Relaxed structures: P63/mmc TaS2(0001) on P-6m2 NbN(10-11)

6 cells of TaS2(0001) on 5 of NbN(10-11), with [1-100] along [1-10-1]; the film is strained by +3.3% and −4.3% in the plane and +0.5% along its normal. The learned potential PET-MAD placed the film on the substrate, for up to three pairs of terminations. DFT then relaxed up to 6 Å on each side of the interface, with the rest of the substrate held and the rest of the film rigid, and the same atoms of each slab alone.

The interface (35 N, 35 Nb, 24 S and 12 Ta atoms), relaxed in r2SCAN+rVV10:
106
Lattice="4.4221 3.8433 0 -5.8961 7.6866 0 0 0 36" pbc="T T F"
N 0 2.883 6.512
N 2.948 2.883 6.512
N -4.422 6.727 6.512
N -1.474 6.727 6.512
N 1.474 6.727 6.512
Nb 1.481 1.405 6.757
Nb -2.941 5.249 6.757
Nb 0.007 5.249 6.757
Nb 2.955 5.249 6.757
Nb -1.467 9.092 6.757
N 0.001 0.846 8.337
N -1.473 4.689 8.337
N 1.475 4.69 8.337
N -2.947 8.533 8.337
N 0.001 8.533 8.337
Nb 0.002 3.038 8.633
Nb 2.95 3.038 8.633
Nb -4.42 6.881 8.633
Nb -1.472 6.882 8.633
Nb 1.476 6.882 8.633
N -1.474 2.537 10.248
N 1.474 2.537 10.248
N -2.948 6.381 10.248
N 0 6.381 10.248
N -1.474 10.224 10.248
Nb 0.001 0.904 10.562
Nb -1.473 4.747 10.562
Nb 1.475 4.747 10.562
Nb -2.947 8.59 10.562
Nb 0.001 8.59 10.562
N -2.948 4.238 12.152
N 0 4.238 12.152
N 2.948 4.238 12.152
N -4.422 8.081 12.152
N -1.474 8.081 12.152
Nb -1.474 2.599 12.47
Nb 1.474 2.599 12.47
Nb -2.948 6.442 12.47
Nb 0 6.442 12.47
Nb -1.474 10.285 12.47
N 0.001 2.092 14.07
N -4.422 5.935 14.06
N -1.476 5.929 14.059
N 1.473 5.929 14.065
N -2.946 9.783 14.064
Nb -2.948 4.284 14.372
Nb -0.001 4.287 14.375
Nb 2.949 4.298 14.375
Nb -4.421 8.144 14.373
Nb -1.472 8.136 14.371
N -1.485 3.775 15.99
N 1.471 3.798 15.996
N -0.002 7.631 15.969
N -2.946 7.652 15.973
N -1.466 11.501 15.991
Nb 0.008 2.16 16.304
Nb -4.423 5.996 16.282
Nb -1.488 5.965 16.279
Nb 1.474 5.971 16.294
Nb -2.943 9.865 16.29
N -1.458 9.391 17.747
N 1.501 1.698 17.778
N -2.972 5.517 17.752
N -0.054 5.457 17.752
N 2.948 5.481 17.775
Nb -2.869 7.729 18.135
Nb 0.052 0.048 18.223
Nb -0.023 7.633 18.176
Nb -1.528 3.808 18.281
Nb 1.457 3.867 18.3
S -0.025 2.746 20.178
S 3.095 3.201 20.193
S 1.219 6.016 20.214
S -4.089 7.548 20.262
S -1.998 5.206 20.394
S -0.853 8.283 20.383
Ta 0.108 0.74 21.776
Ta 1.403 3.998 21.815
Ta -2.629 9.008 21.839
Ta -1.759 3.3 21.901
Ta -0.559 6.437 21.947
Ta -3.816 5.755 21.951
S 3.127 3.275 23.342
S 0.019 2.632 23.36
S 1.233 5.828 23.431
S -4.069 7.744 23.37
S -0.888 8.376 23.445
S -2.034 5.174 23.49
S 1.772 1.946 26.381
S -0.193 4.508 26.381
S 3.001 5.149 26.381
S -2.159 7.071 26.381
S 1.035 7.711 26.381
S -0.93 10.273 26.381
Ta 0.325 0.656 27.931
Ta -1.64 3.218 27.931
Ta 1.554 3.859 27.931
Ta -3.605 5.78 27.931
Ta -0.412 6.421 27.931
Ta -2.377 8.983 27.931
S 1.774 1.945 29.495
S -0.192 4.508 29.495
S 3.002 5.148 29.495
S -2.157 7.07 29.495
S 1.037 7.71 29.495
S -0.929 10.273 29.495

The strained slab of P63/mmc TaS2(0001) alone (24 S and 12 Ta atoms), relaxed in r2SCAN+rVV10:
36
Lattice="4.4221 3.8433 0 -5.8961 7.6866 0 0 0 22.4" pbc="T T F"
S -0.07 2.599 6.595
S 3.124 3.24 6.595
S -2.035 5.161 6.595
S 1.158 5.802 6.595
S -4.001 7.723 6.595
S -0.807 8.364 6.595
Ta 0.141 0.681 8.156
Ta -1.824 3.243 8.156
Ta 1.37 3.884 8.156
Ta -3.789 5.806 8.156
Ta -0.596 6.446 8.156
Ta -2.561 9.008 8.156
S -0.07 2.6 9.71
S 3.123 3.241 9.71
S -2.036 5.163 9.71
S 1.158 5.803 9.71
S -4.001 7.725 9.71
S -0.807 8.365 9.71
S 1.78 1.929 12.674
S -0.185 4.491 12.674
S 3.008 5.132 12.674
S -2.151 7.053 12.674
S 1.043 7.694 12.674
S -0.922 10.256 12.674
Ta 0.333 0.639 14.223
Ta -1.632 3.201 14.223
Ta 1.562 3.842 14.223
Ta -3.597 5.763 14.223
Ta -0.404 6.404 14.223
Ta -2.369 8.966 14.223
S 1.781 1.928 15.787
S -0.184 4.49 15.787
S 3.01 5.131 15.787
S -2.149 7.053 15.787
S 1.044 7.693 15.787
S -0.921 10.255 15.787
